Relaxed structures from a DFT study of B at the coincidence interface of Mo(110) with N-terminated TiN(111)

They can include metastable forms and reference structures, such as a clean host or a free molecule. Learned potentials proposed many of the starting structures, and made any amorphous part.

A slab (Mo83N52Ti39), relaxed in r2SCAN with the first 40 atoms held:
174
Lattice="7.2762 2.5725 0 -1.819 12.8626 0 0 0 32.88" pbc="T T F"
Ti 1.447 0.794 12.41
Ti 2.827 3.326 12.444
Ti 5.783 3.336 12.438
Ti 1.125 11.125 12.406
Ti 4.052 11.103 12.439
Ti 2.544 13.684 12.387
Ti 5.472 13.695 12.376
Ti -0.108 3.313 12.483
Ti 4.223 5.902 12.506
Ti -0.28 8.522 12.495
Ti 5.615 8.504 12.55
Ti 1.272 5.947 12.568
Ti 2.655 8.497 12.605
N 1.364 2.379 13.618
N 4.292 2.438 13.577
N 1.12 12.862 13.637
N 5.439 15.36 13.578
N 2.763 4.922 13.72
N 5.657 4.893 13.733
N -0.326 10.363 13.742
N 4.077 12.933 13.737
N -0.099 4.889 13.768
N 4.308 7.502 13.803
N 2.532 10.395 13.789
N 5.403 10.395 13.829
N 1.118 7.726 13.937
Mo 1.327 3.854 15.044
Mo 4.039 3.883 15.068
Mo 5.771 6.43 15.09
Mo 2.882 6.502 15.072
Mo 1.113 11.383 15.127
Mo 5.624 13.909 15.115
Mo 2.06 1.147 15.241
Mo 6.667 3.719 15.226
Mo -0.511 8.806 15.199
Mo 3.935 11.397 15.161
Mo 2.918 13.994 15.183
Mo 0.17 6.25 15.302
Mo 4.79 8.903 15.285
Mo 2.164 9.014 15.379
N 1.363 2.517 6.519
N 4.303 2.508 6.507
N 5.698 5.094 6.538
N -0.303 10.194 6.533
N 1.09 12.778 6.503
N 4.032 12.771 6.515
N 5.425 15.36 6.5
N -0.176 5.085 6.577
N 2.76 5.092 6.558
N 1.231 7.635 6.587
N 4.165 7.645 6.587
N 2.636 10.193 6.555
N 5.572 10.198 6.574
Ti -0.105 1.63 7.283
Ti 2.834 1.625 7.273
Ti 1.299 4.21 7.331
Ti 4.235 4.208 7.304
Ti -0.384 11.911 7.28
Ti 2.557 11.912 7.297
Ti 5.499 11.915 7.321
Ti 3.952 14.485 7.273
Ti -0.235 6.782 7.385
Ti 2.702 6.784 7.379
Ti 5.639 6.787 7.36
Ti 1.163 9.346 7.35
Ti 4.104 9.35 7.372
N 1.432 0.797 8.808
N 2.82 3.378 8.849
N 5.766 3.375 8.823
N 1.159 11.055 8.845
N 2.554 13.647 8.806
N 5.497 13.635 8.82
N -0.118 3.372 8.877
N 1.287 5.933 8.917
N 4.218 5.938 8.901
N -0.246 8.486 8.899
N 2.691 8.492 8.92
N 5.624 8.498 8.921
N 4.093 11.053 8.874
Ti 1.372 2.464 9.946
Ti 5.439 15.34 9.95
Ti 4.321 2.474 9.951
Ti 5.705 5.049 9.968
Ti 2.761 5.055 10.002
Ti -0.303 10.201 9.984
Ti 2.642 10.196 10.017
Ti 5.59 10.205 10.05
Ti 1.105 12.769 9.954
Ti 4.035 12.773 9.964
Ti -0.167 5.067 10.06
Ti 1.249 7.635 10.095
Ti 4.177 7.643 10.089
N -0.066 1.634 11.197
N 2.874 1.64 11.173
N 4.273 4.204 11.227
N -0.345 11.934 11.176
N 2.589 11.936 11.208
N 5.525 11.936 11.242
N 3.993 14.505 11.169
N 1.329 4.204 11.272
N -0.211 6.778 11.333
N 2.729 6.773 11.337
N 5.67 6.769 11.3
N 1.194 9.359 11.295
N 4.12 9.353 11.33
Mo 2.979 2.509 17.343
Mo 5.726 2.491 17.339
Mo 0.26 2.511 17.373
Mo 2.098 5.074 17.387
Mo 4.808 5.092 17.384
Mo 0.251 10.207 17.45
Mo -0.626 12.755 17.378
Mo 2.091 12.762 17.407
Mo 4.814 12.761 17.423
Mo -0.648 5.047 17.473
Mo 1.177 7.623 17.498
Mo 3.907 7.618 17.478
Mo 2.995 10.229 17.518
Mo 5.717 10.213 17.489
Mo 2.078 1.209 19.625
Mo 1.196 3.765 19.642
Mo 3.915 3.771 19.627
Mo 6.636 3.776 19.628
Mo 5.739 6.336 19.648
Mo -1.586 11.499 19.64
Mo 2.971 14.071 19.636
Mo 0.273 6.336 19.682
Mo 3.009 6.334 19.67
Mo -0.656 8.92 19.679
Mo 2.075 8.92 19.691
Mo 4.811 8.916 19.697
Mo 1.138 11.504 19.667
Mo 3.883 11.502 19.675
Mo 0.266 2.485 21.873
Mo 2.992 2.49 21.884
Mo 5.717 2.493 21.877
Mo -0.639 5.049 21.886
Mo 4.811 5.045 21.885
Mo 2.09 5.052 21.88
Mo 1.175 7.63 21.892
Mo 3.906 7.627 21.891
Mo 0.251 10.218 21.89
Mo 2.982 10.214 21.892
Mo 5.717 10.21 21.888
Mo -0.65 12.796 21.89
Mo 2.072 12.793 21.876
Mo 4.8 12.793 21.88
Mo 2.078 1.209 24.127
Mo 1.2 3.755 24.131
Mo 3.9 3.768 24.131
Mo 6.626 3.775 24.119
Mo 0.261 6.342 24.116
Mo 2.992 6.343 24.133
Mo 5.724 6.341 24.12
Mo -0.646 8.917 24.129
Mo 2.079 8.921 24.131
Mo 4.803 8.925 24.132
Mo -1.563 11.502 24.118
Mo 1.167 11.498 24.132
Mo 3.896 11.502 24.114
Mo 2.962 14.086 24.126
Mo 0.23 2.496 26.216
Mo 5.752 2.488 26.213
Mo -0.61 5.069 26.24
Mo 2.066 5.118 26.222
Mo 4.876 5.096 26.21
Mo 3.924 7.646 26.247
Mo 0.235 10.199 26.245
Mo 5.716 10.209 26.239
Mo -0.714 12.749 26.209
Mo 2.094 12.726 26.224
Mo 4.767 12.772 26.236
Mo 1.202 7.615 26.254
Mo 2.954 10.231 26.255

A slab (BMo82N52Ti39), relaxed in r2SCAN with the first 40 atoms held:
174
Lattice="7.2762 2.5725 0 -1.819 12.8626 0 0 0 32.88" pbc="T T F"
Ti 1.447 0.794 12.41
Ti 2.827 3.326 12.444
Ti 5.783 3.336 12.438
Ti 1.125 11.125 12.406
Ti 4.052 11.103 12.439
Ti 2.544 13.684 12.387
Ti 5.472 13.695 12.376
Ti -0.108 3.313 12.483
Ti 4.223 5.902 12.506
Ti -0.28 8.522 12.495
Ti 5.615 8.504 12.55
Ti 1.272 5.947 12.568
Ti 2.655 8.497 12.605
N 1.364 2.379 13.618
N 4.292 2.438 13.577
N 1.12 12.862 13.637
N 5.439 15.36 13.578
N 2.763 4.922 13.72
N 5.657 4.893 13.733
N -0.326 10.363 13.742
N 4.077 12.933 13.737
N -0.099 4.889 13.768
N 4.308 7.502 13.803
N 2.532 10.395 13.789
N 5.403 10.395 13.829
N 1.118 7.726 13.937
Mo 1.327 3.854 15.044
Mo 4.039 3.883 15.068
Mo 5.771 6.43 15.09
Mo 2.882 6.502 15.072
Mo 1.113 11.383 15.127
Mo 5.624 13.909 15.115
Mo 2.06 1.147 15.241
Mo 6.667 3.719 15.226
Mo -0.511 8.806 15.199
Mo 3.935 11.397 15.161
Mo 2.918 13.994 15.183
Mo 0.17 6.25 15.302
Mo 4.79 8.903 15.285
Mo 2.164 9.014 15.379
N 1.363 2.516 6.519
N 4.303 2.508 6.507
N 5.698 5.094 6.538
N -0.303 10.194 6.533
N 1.09 12.778 6.503
N 4.032 12.771 6.515
N 5.425 15.36 6.5
N -0.176 5.085 6.577
N 2.76 5.092 6.558
N 1.231 7.635 6.587
N 4.165 7.645 6.587
N 2.636 10.193 6.555
N 5.572 10.198 6.574
Ti -0.105 1.63 7.283
Ti 2.834 1.625 7.273
Ti 1.299 4.21 7.331
Ti 4.235 4.208 7.304
Ti -0.384 11.911 7.28
Ti 2.557 11.912 7.297
Ti 5.498 11.915 7.321
Ti 3.953 14.485 7.273
Ti -0.235 6.781 7.385
Ti 2.702 6.784 7.379
Ti 5.639 6.787 7.36
Ti 1.163 9.346 7.35
Ti 4.104 9.349 7.372
N 1.431 0.797 8.807
N 2.82 3.378 8.849
N 5.766 3.375 8.823
N 1.159 11.055 8.845
N 2.554 13.647 8.806
N 5.497 13.635 8.82
N -0.118 3.372 8.877
N 1.287 5.933 8.917
N 4.218 5.938 8.901
N -0.246 8.485 8.899
N 2.691 8.492 8.92
N 5.624 8.498 8.921
N 4.093 11.053 8.873
Ti 1.372 2.464 9.945
Ti 5.439 15.339 9.949
Ti 4.321 2.474 9.951
Ti 5.706 5.049 9.968
Ti 2.761 5.056 10.002
Ti -0.303 10.201 9.985
Ti 2.642 10.196 10.018
Ti 5.59 10.205 10.05
Ti 1.106 12.768 9.954
Ti 4.034 12.773 9.964
Ti -0.167 5.067 10.06
Ti 1.248 7.635 10.095
Ti 4.177 7.643 10.088
N -0.066 1.634 11.197
N 2.874 1.64 11.173
N 4.272 4.204 11.227
N -0.345 11.934 11.176
N 2.589 11.936 11.207
N 5.525 11.936 11.243
N 3.993 14.505 11.169
N 1.328 4.203 11.272
N -0.211 6.778 11.333
N 2.729 6.773 11.337
N 5.67 6.769 11.3
N 1.194 9.359 11.295
N 4.12 9.353 11.33
Mo 2.982 2.508 17.338
Mo 5.732 2.487 17.341
Mo 0.259 2.512 17.374
Mo 2.1 5.077 17.382
Mo 4.81 5.094 17.379
Mo -0.624 12.752 17.376
Mo 2.093 12.761 17.41
Mo 4.812 12.76 17.42
Mo -0.644 5.049 17.471
Mo 1.177 7.627 17.498
Mo 3.91 7.621 17.482
Mo 0.251 10.209 17.458
Mo 2.997 10.23 17.525
Mo 5.72 10.216 17.492
Mo 2.079 1.203 19.614
Mo 1.202 3.765 19.638
Mo 3.934 3.779 19.599
Mo 6.646 3.771 19.61
Mo 2.98 14.068 19.637
Mo 0.275 6.338 19.681
Mo 3.006 6.339 19.662
Mo 5.745 6.332 19.66
Mo -0.664 8.925 19.683
Mo 2.074 8.923 19.698
Mo 4.818 8.914 19.707
Mo -1.578 11.5 19.658
Mo 1.142 11.505 19.673
Mo 3.875 11.507 19.679
Mo 3.012 2.505 21.827
Mo 4.822 5.054 21.849
Mo 0.274 2.463 21.864
Mo 5.722 2.483 21.879
Mo -0.622 5.036 21.891
Mo 2.097 5.039 21.87
Mo 1.175 7.626 21.889
Mo 3.907 7.624 21.882
Mo 0.255 10.227 21.897
Mo 2.985 10.22 21.9
Mo 5.716 10.207 21.894
Mo -0.645 12.808 21.9
Mo 2.059 12.808 21.897
Mo 4.798 12.795 21.896
B 2.394 1.256 23.552
Mo 1.218 3.613 24.149
Mo 3.9 3.764 24.091
Mo 6.592 3.754 24.108
Mo 0.295 6.308 24.117
Mo 2.996 6.325 24.112
Mo 5.737 6.328 24.111
Mo -0.629 8.921 24.114
Mo 2.098 8.915 24.126
Mo 4.83 8.91 24.107
Mo -1.601 11.467 24.128
Mo 1.119 11.552 24.147
Mo 3.863 11.533 24.151
Mo 2.897 14.093 24.156
Mo 1.641 0.61 25.44
Mo 0.233 10.145 26.144
Mo 4.842 12.798 26.15
Mo 3.074 2.632 26.245
Mo 5.769 2.552 26.156
Mo -0.618 5.062 26.235
Mo 1.148 7.612 26.23
Mo 3.905 7.618 26.241
Mo 3.008 10.144 26.184
Mo 5.707 10.16 26.213
Mo 0.211 2.559 26.322
Mo 2.135 5.055 26.259
Mo 4.821 5.102 26.261

A slab (Mo82N52Ti39), relaxed in r2SCAN with the first 40 atoms held:
173
Lattice="7.2762 2.5725 0 -1.819 12.8626 0 0 0 32.88" pbc="T T F"
Ti 1.447 0.794 12.41
Ti 2.827 3.326 12.444
Ti 5.783 3.336 12.438
Ti 1.125 11.125 12.406
Ti 4.052 11.103 12.439
Ti 2.544 13.684 12.387
Ti 5.472 13.695 12.376
Ti -0.108 3.313 12.483
Ti 4.223 5.902 12.506
Ti -0.28 8.522 12.495
Ti 5.615 8.504 12.55
Ti 1.272 5.947 12.568
Ti 2.655 8.497 12.605
N 1.364 2.379 13.618
N 4.292 2.438 13.577
N 1.12 12.862 13.637
N 5.439 15.36 13.578
N 2.763 4.922 13.72
N 5.657 4.893 13.733
N -0.326 10.363 13.742
N 4.077 12.933 13.737
N -0.099 4.889 13.768
N 4.308 7.502 13.803
N 2.532 10.395 13.789
N 5.403 10.395 13.829
N 1.118 7.726 13.937
Mo 1.327 3.854 15.044
Mo 4.039 3.883 15.068
Mo 5.771 6.43 15.09
Mo 2.882 6.502 15.072
Mo 1.113 11.383 15.127
Mo 5.624 13.909 15.115
Mo 2.06 1.147 15.241
Mo 6.667 3.719 15.226
Mo -0.511 8.806 15.199
Mo 3.935 11.397 15.161
Mo 2.918 13.994 15.183
Mo 0.17 6.25 15.302
Mo 4.79 8.903 15.285
Mo 2.164 9.014 15.379
N 1.363 2.516 6.519
N 4.303 2.508 6.507
N 5.698 5.094 6.538
N -0.303 10.194 6.533
N 1.09 12.778 6.503
N 4.032 12.771 6.515
N 5.425 15.36 6.5
N -0.176 5.085 6.577
N 2.76 5.092 6.558
N 1.231 7.635 6.587
N 4.165 7.645 6.587
N 2.636 10.193 6.555
N 5.572 10.198 6.574
Ti -0.105 1.63 7.283
Ti 2.834 1.625 7.273
Ti 1.299 4.21 7.331
Ti 4.235 4.208 7.304
Ti -0.384 11.911 7.28
Ti 2.557 11.912 7.297
Ti 5.498 11.915 7.321
Ti 3.952 14.485 7.273
Ti -0.235 6.781 7.385
Ti 2.702 6.784 7.379
Ti 5.639 6.787 7.36
Ti 1.163 9.346 7.35
Ti 4.104 9.349 7.372
N 1.431 0.797 8.807
N 2.82 3.378 8.849
N 5.766 3.375 8.823
N 1.158 11.055 8.845
N 2.554 13.647 8.806
N 5.497 13.635 8.82
N -0.118 3.372 8.877
N 1.287 5.933 8.917
N 4.218 5.938 8.901
N -0.246 8.485 8.899
N 2.691 8.492 8.92
N 5.624 8.498 8.921
N 4.093 11.053 8.874
Ti 1.372 2.464 9.945
Ti 5.439 15.339 9.95
Ti 4.321 2.474 9.95
Ti 5.705 5.049 9.968
Ti 2.761 5.056 10.002
Ti -0.303 10.202 9.984
Ti 2.642 10.196 10.018
Ti 5.59 10.205 10.05
Ti 1.105 12.769 9.954
Ti 4.034 12.773 9.964
Ti -0.167 5.067 10.06
Ti 1.248 7.634 10.095
Ti 4.176 7.643 10.088
N -0.066 1.634 11.197
N 2.874 1.64 11.173
N 4.272 4.204 11.226
N -0.345 11.934 11.176
N 2.589 11.936 11.207
N 5.525 11.936 11.243
N 3.993 14.505 11.169
N 1.328 4.204 11.272
N -0.211 6.778 11.333
N 2.728 6.773 11.337
N 5.67 6.769 11.3
N 1.194 9.359 11.295
N 4.12 9.353 11.33
Mo 2.984 2.511 17.342
Mo 5.731 2.491 17.342
Mo 0.26 2.513 17.376
Mo 2.101 5.077 17.383
Mo 4.809 5.093 17.382
Mo -0.622 12.757 17.38
Mo 2.092 12.767 17.409
Mo 4.813 12.766 17.42
Mo -0.645 5.05 17.47
Mo 1.179 7.629 17.494
Mo 3.911 7.622 17.479
Mo 0.251 10.212 17.453
Mo 2.998 10.235 17.519
Mo 5.722 10.22 17.489
Mo 2.084 1.21 19.627
Mo 1.204 3.767 19.642
Mo 3.928 3.774 19.62
Mo 6.647 3.779 19.613
Mo 0.278 6.342 19.673
Mo 3.008 6.344 19.66
Mo 5.741 6.339 19.652
Mo -0.662 8.931 19.676
Mo 2.074 8.933 19.693
Mo 4.817 8.923 19.697
Mo -1.577 11.508 19.66
Mo 1.147 11.512 19.67
Mo 3.882 11.51 19.666
Mo 2.979 14.073 19.65
Mo 0.269 2.485 21.868
Mo 2.988 2.485 21.887
Mo 5.715 2.495 21.894
Mo -0.63 5.061 21.869
Mo 2.098 5.057 21.866
Mo 4.826 5.056 21.863
Mo 1.18 7.643 21.881
Mo 3.91 7.636 21.871
Mo 0.269 10.239 21.903
Mo 2.995 10.229 21.892
Mo 5.723 10.224 21.883
Mo -0.651 12.802 21.893
Mo 2.079 12.796 21.892
Mo 4.813 12.806 21.901
Mo 2.1 1.206 24.125
Mo 1.161 3.778 24.111
Mo 3.887 3.786 24.112
Mo 6.642 3.756 24.133
Mo 0.278 6.349 24.111
Mo 2.998 6.357 24.11
Mo 5.715 6.356 24.101
Mo -0.623 8.929 24.119
Mo 2.107 8.933 24.12
Mo 4.836 8.926 24.106
Mo 1.156 11.516 24.135
Mo 3.892 11.537 24.143
Mo 2.978 14.076 24.147
Mo -1.536 11.51 24.154
Mo 5.699 2.516 26.15
Mo 0.24 2.593 26.206
Mo 3.015 2.618 26.168
Mo 2.136 5.077 26.241
Mo 4.849 5.122 26.234
Mo 1.141 7.641 26.24
Mo 0.249 10.102 26.172
Mo 3.032 10.125 26.207
Mo 5.699 10.171 26.233
Mo 4.841 12.779 26.154
Mo -0.622 5.069 26.253
Mo 3.901 7.645 26.252

A slab (BMo82N52Ti39), relaxed in r2SCAN with the first 40 atoms held:
174
Lattice="7.2762 2.5725 0 -1.819 12.8626 0 0 0 32.88" pbc="T T F"
Ti 1.447 0.794 12.41
Ti 2.827 3.326 12.444
Ti 5.783 3.336 12.438
Ti 1.125 11.125 12.406
Ti 4.052 11.103 12.439
Ti 2.544 13.684 12.387
Ti 5.472 13.695 12.376
Ti -0.108 3.313 12.483
Ti 4.223 5.902 12.506
Ti -0.28 8.522 12.495
Ti 5.615 8.504 12.55
Ti 1.272 5.947 12.568
Ti 2.655 8.497 12.605
N 1.364 2.379 13.618
N 4.292 2.438 13.577
N 1.12 12.862 13.637
N 5.439 15.36 13.578
N 2.763 4.922 13.72
N 5.657 4.893 13.733
N -0.326 10.363 13.742
N 4.077 12.933 13.737
N -0.099 4.889 13.768
N 4.308 7.502 13.803
N 2.532 10.395 13.789
N 5.403 10.395 13.829
N 1.118 7.726 13.937
Mo 1.327 3.854 15.044
Mo 4.039 3.883 15.068
Mo 5.771 6.43 15.09
Mo 2.882 6.502 15.072
Mo 1.113 11.383 15.127
Mo 5.624 13.909 15.115
Mo 2.06 1.147 15.241
Mo 6.667 3.719 15.226
Mo -0.511 8.806 15.199
Mo 3.935 11.397 15.161
Mo 2.918 13.994 15.183
Mo 0.17 6.25 15.302
Mo 4.79 8.903 15.285
Mo 2.164 9.014 15.379
N 1.363 2.516 6.519
N 4.303 2.508 6.507
N 5.698 5.094 6.539
N -0.303 10.194 6.533
N 1.09 12.778 6.503
N 4.032 12.771 6.515
N 5.425 15.36 6.5
N -0.176 5.085 6.577
N 2.76 5.092 6.558
N 1.23 7.635 6.587
N 4.165 7.645 6.587
N 2.636 10.193 6.555
N 5.572 10.198 6.574
Ti -0.105 1.63 7.283
Ti 2.834 1.625 7.273
Ti 1.299 4.21 7.331
Ti 4.235 4.208 7.304
Ti -0.384 11.911 7.28
Ti 2.557 11.912 7.297
Ti 5.498 11.915 7.321
Ti 3.952 14.485 7.273
Ti -0.235 6.781 7.385
Ti 2.702 6.784 7.379
Ti 5.639 6.787 7.36
Ti 1.163 9.346 7.35
Ti 4.104 9.349 7.372
N 1.432 0.797 8.807
N 2.819 3.378 8.849
N 5.766 3.375 8.823
N 1.158 11.055 8.845
N 2.554 13.647 8.806
N 5.497 13.635 8.82
N -0.118 3.372 8.877
N 1.287 5.933 8.917
N 4.218 5.938 8.901
N -0.246 8.485 8.899
N 2.692 8.491 8.92
N 5.625 8.498 8.921
N 4.093 11.053 8.873
Ti 1.373 2.463 9.946
Ti 5.439 15.339 9.95
Ti 4.322 2.475 9.95
Ti 5.705 5.05 9.969
Ti 2.761 5.056 10.002
Ti -0.303 10.201 9.984
Ti 2.643 10.196 10.018
Ti 1.105 12.768 9.954
Ti 4.033 12.773 9.964
Ti -0.167 5.066 10.06
Ti 1.248 7.634 10.095
Ti 4.177 7.643 10.088
Ti 5.591 10.205 10.05
N -0.066 1.634 11.197
N 2.874 1.64 11.173
N 4.273 4.203 11.227
N -0.345 11.934 11.176
N 2.589 11.936 11.207
N 5.525 11.935 11.243
N 3.993 14.505 11.169
N 1.329 4.204 11.273
N -0.211 6.778 11.333
N 2.729 6.773 11.337
N 5.67 6.769 11.3
N 1.194 9.359 11.295
N 4.12 9.353 11.33
Mo 2.981 2.502 17.349
Mo 5.732 2.484 17.347
Mo 0.26 2.508 17.374
Mo 2.1 5.07 17.384
Mo 4.809 5.087 17.38
Mo -0.622 12.752 17.38
Mo 2.092 12.762 17.411
Mo 4.809 12.761 17.424
Mo -0.649 5.045 17.468
Mo 1.172 7.624 17.494
Mo 3.909 7.615 17.474
Mo 0.244 10.211 17.453
Mo 2.993 10.23 17.518
Mo 5.715 10.217 17.49
Mo 2.089 1.2 19.624
Mo 1.194 3.765 19.64
Mo 3.924 3.768 19.621
Mo 6.643 3.766 19.618
Mo 5.738 6.332 19.644
Mo 0.267 6.339 19.678
Mo 3.008 6.333 19.654
Mo -0.673 8.924 19.679
Mo 2.06 8.915 19.665
Mo 4.806 8.916 19.692
Mo -1.588 11.493 19.668
Mo 1.139 11.498 19.674
Mo 3.884 11.508 19.684
Mo 2.976 14.058 19.655
Mo 0.276 2.49 21.864
Mo 2.986 2.487 21.873
Mo 5.717 2.487 21.88
Mo -0.637 5.06 21.873
Mo 2.1 5.057 21.859
Mo 4.823 5.054 21.86
Mo 1.178 7.628 21.865
Mo 3.912 7.633 21.867
Mo 0.237 10.228 21.889
Mo 2.967 10.195 21.854
Mo 5.725 10.216 21.891
Mo -0.661 12.785 21.881
Mo 2.075 12.782 21.911
Mo 4.766 12.741 21.963
B 3.498 11.14 23.802
Mo 2.102 1.201 24.14
Mo 1.162 3.791 24.099
Mo 3.884 3.793 24.11
Mo 6.607 3.794 24.1
Mo 0.286 6.357 24.101
Mo 3.009 6.363 24.107
Mo 5.713 6.382 24.103
Mo -0.597 8.944 24.124
Mo 2.099 8.936 24.069
Mo 4.825 9.007 24.124
Mo -1.518 11.555 24.107
Mo 3.01 14.087 24.149
Mo 1.209 11.499 24.157
Mo 4.373 12.269 25.415
Mo 5.735 2.571 26.149
Mo 3.002 10.16 26.075
Mo 0.282 2.543 26.22
Mo 2.961 2.572 26.195
Mo -0.633 5.084 26.248
Mo 2.102 5.093 26.239
Mo 4.852 5.109 26.23
Mo 3.877 7.661 26.24
Mo 0.242 10.198 26.15
Mo -0.701 12.781 26.157
Mo 1.192 7.635 26.253
Mo 5.847 10.153 26.275

A slab (Mo82N52Ti39), relaxed in r2SCAN with the first 40 atoms held:
173
Lattice="7.2762 2.5725 0 -1.819 12.8626 0 0 0 32.88" pbc="T T F"
Ti 1.447 0.794 12.41
Ti 2.827 3.326 12.444
Ti 5.783 3.336 12.438
Ti 1.125 11.125 12.406
Ti 4.052 11.103 12.439
Ti 2.544 13.684 12.387
Ti 5.472 13.695 12.376
Ti -0.108 3.313 12.483
Ti 4.223 5.902 12.506
Ti -0.28 8.522 12.495
Ti 5.615 8.504 12.55
Ti 1.272 5.947 12.568
Ti 2.655 8.497 12.605
N 1.364 2.379 13.618
N 4.292 2.438 13.577
N 1.12 12.862 13.637
N 5.439 15.36 13.578
N 2.763 4.922 13.72
N 5.657 4.893 13.733
N -0.326 10.363 13.742
N 4.077 12.933 13.737
N -0.099 4.889 13.768
N 4.308 7.502 13.803
N 2.532 10.395 13.789
N 5.403 10.395 13.829
N 1.118 7.726 13.937
Mo 1.327 3.854 15.044
Mo 4.039 3.883 15.068
Mo 5.771 6.43 15.09
Mo 2.882 6.502 15.072
Mo 1.113 11.383 15.127
Mo 5.624 13.909 15.115
Mo 2.06 1.147 15.241
Mo 6.667 3.719 15.226
Mo -0.511 8.806 15.199
Mo 3.935 11.397 15.161
Mo 2.918 13.994 15.183
Mo 0.17 6.25 15.302
Mo 4.79 8.903 15.285
Mo 2.164 9.014 15.379
N 1.363 2.517 6.519
N 4.303 2.508 6.507
N 5.698 5.094 6.539
N -0.303 10.194 6.533
N 1.09 12.778 6.503
N 4.032 12.771 6.515
N 5.425 15.36 6.5
N -0.176 5.085 6.577
N 2.76 5.092 6.558
N 1.231 7.635 6.588
N 4.165 7.645 6.587
N 2.636 10.193 6.555
N 5.572 10.198 6.574
Ti -0.105 1.63 7.283
Ti 2.834 1.625 7.273
Ti 1.299 4.21 7.331
Ti 4.235 4.208 7.304
Ti -0.384 11.911 7.28
Ti 2.557 11.912 7.297
Ti 5.499 11.915 7.321
Ti 3.953 14.485 7.274
Ti -0.235 6.782 7.385
Ti 2.702 6.784 7.379
Ti 5.639 6.787 7.36
Ti 1.163 9.346 7.35
Ti 4.104 9.35 7.372
N 1.431 0.797 8.808
N 2.82 3.378 8.849
N 5.766 3.375 8.823
N 1.159 11.055 8.845
N 2.554 13.647 8.806
N 5.497 13.635 8.82
N -0.118 3.372 8.877
N 1.287 5.933 8.917
N 4.218 5.938 8.902
N -0.246 8.485 8.899
N 2.691 8.492 8.92
N 5.625 8.498 8.921
N 4.093 11.053 8.874
Ti 1.372 2.463 9.946
Ti 5.439 15.339 9.949
Ti 4.321 2.474 9.951
Ti 5.705 5.049 9.969
Ti 2.761 5.055 10.002
Ti -0.303 10.202 9.984
Ti 2.642 10.196 10.017
Ti 5.59 10.205 10.05
Ti 1.106 12.769 9.954
Ti 4.034 12.773 9.964
Ti -0.167 5.067 10.06
Ti 1.248 7.635 10.095
Ti 4.177 7.643 10.088
N -0.066 1.634 11.197
N 2.874 1.64 11.173
N 4.272 4.203 11.227
N -0.345 11.934 11.176
N 2.589 11.936 11.207
N 5.525 11.936 11.243
N 3.993 14.505 11.169
N 1.329 4.204 11.273
N -0.211 6.778 11.333
N 2.729 6.773 11.337
N 5.67 6.769 11.3
N 1.194 9.359 11.295
N 4.12 9.353 11.33
Mo 2.978 2.505 17.343
Mo 5.729 2.487 17.342
Mo 0.258 2.509 17.374
Mo 2.099 5.072 17.384
Mo 4.807 5.09 17.379
Mo -0.623 12.751 17.379
Mo 2.093 12.759 17.409
Mo 4.812 12.761 17.421
Mo -0.648 5.048 17.469
Mo 1.178 7.626 17.497
Mo 3.909 7.617 17.477
Mo 0.248 10.209 17.452
Mo 2.994 10.229 17.519
Mo 5.718 10.216 17.492
Mo 2.085 1.204 19.614
Mo 1.194 3.764 19.639
Mo 3.923 3.765 19.623
Mo 6.645 3.768 19.616
Mo 5.736 6.333 19.647
Mo 2.975 14.063 19.641
Mo 0.272 6.336 19.679
Mo 3.006 6.334 19.659
Mo -0.665 8.921 19.673
Mo 2.067 8.922 19.689
Mo 4.807 8.919 19.7
Mo -1.579 11.495 19.661
Mo 1.145 11.501 19.679
Mo 3.884 11.503 19.681
Mo 0.271 2.475 21.86
Mo 2.985 2.479 21.871
Mo 5.706 2.477 21.889
Mo -0.639 5.049 21.869
Mo 2.095 5.048 21.858
Mo 4.819 5.046 21.858
Mo 1.173 7.633 21.884
Mo 3.906 7.627 21.877
Mo 0.261 10.221 21.908
Mo 2.994 10.224 21.909
Mo 5.724 10.213 21.891
Mo -0.663 12.776 21.895
Mo 2.07 12.795 21.892
Mo 4.801 12.781 21.898
Mo 2.087 1.171 24.132
Mo 1.157 3.769 24.099
Mo 3.879 3.766 24.109
Mo 6.606 3.773 24.107
Mo 0.283 6.337 24.104
Mo 3 6.333 24.109
Mo 5.72 6.343 24.108
Mo -0.661 8.948 24.144
Mo 2.1 8.912 24.121
Mo 4.832 8.916 24.12
Mo 3.879 11.5 24.136
Mo 3.002 14.055 24.125
Mo -1.58 11.488 24.151
Mo 1.184 11.494 24.158
Mo -0.684 12.787 26.15
Mo 0.289 2.534 26.234
Mo 2.959 2.577 26.2
Mo 5.735 2.602 26.167
Mo 4.857 5.061 26.24
Mo 1.151 7.581 26.233
Mo 3.864 7.622 26.241
Mo 2.974 10.083 26.173
Mo 5.754 10.107 26.205
Mo 0.285 10.196 26.154
Mo -0.653 5.055 26.254
Mo 2.099 5.054 26.252
